Relaxed point defects in Hf4NbC5 (R-3m)

Each is one defect in a periodic cell, named by the atoms that it adds and removes. Nearby atoms may have rearranged, and its site needn't be the most stable one. Unless it was free, the lattice is the bulk crystal's, which may come from another functional.

One Hf vacancy (C45Hf35Nb9), relaxed in r2SCAN:
89
Lattice="4.8847 8.4605 0 -9.7694 0 0 -1.6282 0.9401 13.3025" pbc="T T T"
Nb -4.9 2.829 0.009
Nb -1.614 2.829 0.007
Nb 1.629 2.824 0.003
Nb 0.003 5.639 0.002
Nb 3.253 5.638 0.003
Nb 1.628 8.443 0.007
Nb -3.256 5.689 0.058
Nb -4.844 8.437 0.057
Nb -1.67 8.436 0.058
C -8.142 0.991 1.184
C -4.929 6.555 1.184
C -1.585 6.555 1.183
C -4.896 0.934 1.281
C -1.616 0.933 1.281
C -6.514 3.761 1.263
C -3.257 3.773 1.281
C 0.001 3.761 1.264
C 1.628 6.58 1.264
Hf -3.256 1.88 2.639
Hf 1.629 4.7 2.628
Hf -6.521 1.835 2.655
Hf 0.01 1.835 2.654
Hf -4.85 4.73 2.655
Hf -1.661 4.73 2.655
Hf -0.042 7.534 2.655
Hf 3.3 7.534 2.654
C -8.141 2.806 3.95
C -6.5 5.647 3.95
C -0.012 5.647 3.949
C -4.888 2.822 3.955
C -1.624 2.822 3.954
C -3.256 5.56 4.016
C -4.954 8.501 4.017
C -1.558 8.5 4.016
C 1.628 8.456 3.954
Hf -8.141 0.91 5.264
Hf -4.879 0.943 5.316
Hf -1.632 0.942 5.317
Hf -6.509 3.758 5.306
Hf -3.257 3.754 5.316
Hf -0.003 3.758 5.306
Hf -4.859 6.595 5.264
Hf -1.653 6.595 5.264
Hf 1.629 6.585 5.306
C 1.629 4.7 6.644
C -3.257 7.521 6.635
C -6.512 1.885 6.662
C -3.256 1.88 6.673
C -0.001 1.885 6.663
C -4.889 4.697 6.662
C -1.624 4.696 6.661
C 0.006 7.519 6.661
C 3.252 7.519 6.663
Hf -8.141 2.812 7.973
Hf -4.89 2.823 7.991
Hf -1.623 2.822 7.988
Hf -6.505 5.644 7.973
Hf -3.258 5.64 7.978
Hf -0.005 5.643 7.968
Hf -4.885 8.46 7.982
Hf -1.629 8.462 7.978
Hf 1.629 8.455 7.988
C 0.001 3.76 9.35
C -1.63 6.582 9.341
C 1.629 6.579 9.35
C -8.142 0.939 9.351
C -4.886 0.942 9.351
C -1.626 0.939 9.358
C -6.513 3.76 9.352
C -3.259 3.761 9.351
C -4.884 6.582 9.351
Hf -8.14 4.7 10.647
Hf -9.769 1.882 10.675
Hf -6.517 1.879 10.676
Hf -3.254 1.879 10.676
Hf -4.885 4.704 10.676
Hf -1.63 4.7 10.654
Hf -6.514 7.519 10.675
Hf -3.256 7.52 10.672
Hf -0.001 7.522 10.654
C -8.139 2.827 12.033
C -4.885 2.82 12.046
C -1.631 2.829 12.033
C -6.518 5.635 12.033
C -3.252 5.635 12.032
C -0.002 5.641 12.009
C -4.884 8.46 12.046
C -1.621 8.459 12.032
C 1.619 8.459 12.033

One Nb vacancy (C45Hf36Nb8), relaxed in r2SCAN:
89
Lattice="4.8847 8.4605 0 -9.7694 0 0 -1.6282 0.9401 13.3025" pbc="T T T"
Nb -6.59 0 0.001
Nb -3.18 0 -0.001
Nb -4.885 2.82 0.044
Nb -1.59 2.753 -0.001
Nb 1.59 2.754 0
Nb -3.295 5.707 0.001
Nb 3.295 5.707 0
C -8.056 0.988 1.286
C -4.885 0.958 1.276
C -1.713 0.989 1.284
C 0 3.744 1.263
C -6.498 3.752 1.277
C -3.272 3.752 1.276
C -4.884 6.482 1.286
C -1.643 6.589 1.262
C 1.643 6.588 1.263
Hf -6.5 1.887 2.649
Hf -3.267 1.886 2.649
Hf 0.001 1.857 2.587
Hf -4.884 4.686 2.649
Hf -1.633 4.696 2.615
Hf 1.636 4.696 2.615
Hf -3.274 7.531 2.587
Hf 0.001 7.527 2.615
Hf 3.277 7.531 2.587
C 0 5.64 3.945
C -4.886 8.461 3.924
C -8.143 2.822 3.957
C -4.884 2.82 3.984
C -1.626 2.821 3.959
C -6.515 5.641 3.957
C -3.254 5.64 3.958
C -1.627 8.458 3.958
C 1.628 8.458 3.959
Hf -8.141 0.941 5.301
Hf -4.884 0.934 5.317
Hf -1.628 0.94 5.304
Hf -6.518 3.763 5.321
Hf -3.25 3.763 5.317
Hf 0.001 3.757 5.3
Hf -4.886 6.579 5.301
Hf -1.63 6.581 5.3
Hf 1.632 6.582 5.3
C -3.26 7.522 6.642
C -6.515 1.881 6.652
C -3.253 1.878 6.66
C -0.001 1.878 6.651
C -4.887 4.702 6.652
C -1.626 4.699 6.651
C 1.628 4.7 6.651
C 0.002 7.52 6.651
C 3.258 7.522 6.651
Hf -8.145 2.819 8.003
Hf -4.883 2.819 8.003
Hf -1.627 2.821 8.001
Hf -6.514 5.644 8.003
Hf -3.262 5.638 7.985
Hf 0.006 5.637 7.981
Hf -4.885 8.461 7.998
Hf -1.629 8.467 7.985
Hf 1.628 8.459 8.001
C -8.141 0.942 9.344
C -4.886 0.942 9.344
C -3.259 3.76 9.344
C 0.002 3.759 9.345
C -4.887 6.579 9.344
C -1.629 6.581 9.318
C 1.63 6.579 9.345
C -1.627 0.939 9.378
C -6.513 3.76 9.357
Hf -9.79 1.869 10.715
Hf -6.514 1.874 10.688
Hf -3.238 1.87 10.715
Hf -8.149 4.705 10.688
Hf -4.88 4.705 10.688
Hf -1.629 4.715 10.654
Hf -6.514 7.544 10.715
Hf -3.246 7.514 10.653
Hf -0.013 7.514 10.654
C -8.155 2.812 12.04
C -4.87 2.812 12.04
C -1.629 2.918 12.017
C -3.241 5.649 12.027
C -0.015 5.649 12.026
C -6.513 5.657 12.04
C -4.8 8.412 12.019
C -1.628 8.443 12.027
C 1.543 8.412 12.017
Nb -1.628 6.58 13.259

One C vacancy (C44Hf36Nb9), relaxed in r2SCAN:
89
Lattice="4.8847 8.4605 0 -9.7694 0 0 -1.6282 0.9401 13.3025" pbc="T T T"
Nb -0.019 5.651 -0.001
Nb -6.385 0.072 0.059
Nb -0.126 0.073 0.059
Nb -3.255 5.493 0.059
C -1.636 6.585 1.249
C -8.14 0.931 1.251
C -4.91 0.927 1.272
C -1.606 0.927 1.273
C -6.517 3.763 1.268
C -3.258 3.789 1.272
C 0.005 3.763 1.267
C -4.876 6.584 1.251
C 1.628 6.575 1.267
Hf -6.518 1.889 2.649
Hf -3.255 1.879 2.607
Hf 0.002 1.889 2.65
Hf -4.895 4.7 2.649
Hf 1.627 4.701 2.628
Hf -3.258 7.521 2.598
Hf 3.25 7.514 2.65
Hf -1.619 4.698 2.652
Hf 0.006 7.513 2.652
C -8.141 2.819 3.954
C -4.887 2.822 3.963
C -1.626 2.823 3.958
C -6.512 5.641 3.954
C -3.256 5.639 3.959
C -0.002 5.642 3.953
C -4.885 8.461 3.958
C -1.627 8.461 3.959
C 1.627 8.458 3.958
Hf -8.143 0.934 5.313
Hf -4.884 0.943 5.301
Hf -1.629 0.94 5.309
Hf -6.511 3.759 5.31
Hf -3.258 3.758 5.301
Hf -0.002 3.759 5.316
Hf -4.881 6.585 5.313
Hf -1.634 6.584 5.311
Hf 1.628 6.583 5.316
C 0.001 1.881 6.65
C -3.256 7.52 6.645
C 3.256 7.519 6.65
C -6.518 1.878 6.654
C -3.253 1.878 6.654
C -4.885 4.705 6.654
C -1.625 4.703 6.659
C 1.626 4.702 6.655
C 0 7.516 6.659
Hf -8.134 2.824 7.976
Hf -4.884 2.82 7.994
Hf -1.637 2.825 7.977
Hf -6.513 5.632 7.976
Hf -3.255 5.63 7.979
Hf -0.002 5.641 7.99
Hf -4.886 8.461 8.005
Hf -1.618 8.465 7.979
Hf 1.62 8.465 7.977
C -4.885 0.941 9.339
C -6.512 3.76 9.34
C -3.257 3.76 9.339
C -8.151 0.933 9.359
C -1.618 0.934 9.358
C 0.001 3.739 9.36
C -4.884 6.593 9.359
C -1.646 6.591 9.359
C 1.647 6.591 9.36
Hf -9.769 1.947 10.623
Hf -6.571 7.487 10.623
Hf -3.198 7.487 10.623
Hf -6.518 1.876 10.662
Hf -3.25 1.876 10.663
Hf -8.134 4.696 10.681
Hf -4.884 4.707 10.662
Hf -1.635 4.696 10.684
Hf 0.001 7.528 10.684
C -8.144 2.813 12.027
C -4.884 2.82 12.024
C -1.623 2.812 12.027
C -6.508 5.646 12.027
C -3.262 5.648 12.026
C 0 5.64 12.035
C -1.638 8.462 12.026
C 1.638 8.46 12.027
Nb -9.77 3.738 13.299
Nb -6.522 3.766 13.288
Nb -3.247 3.765 13.29
Nb -8.122 6.592 13.299
Nb 0 9.39 13.29
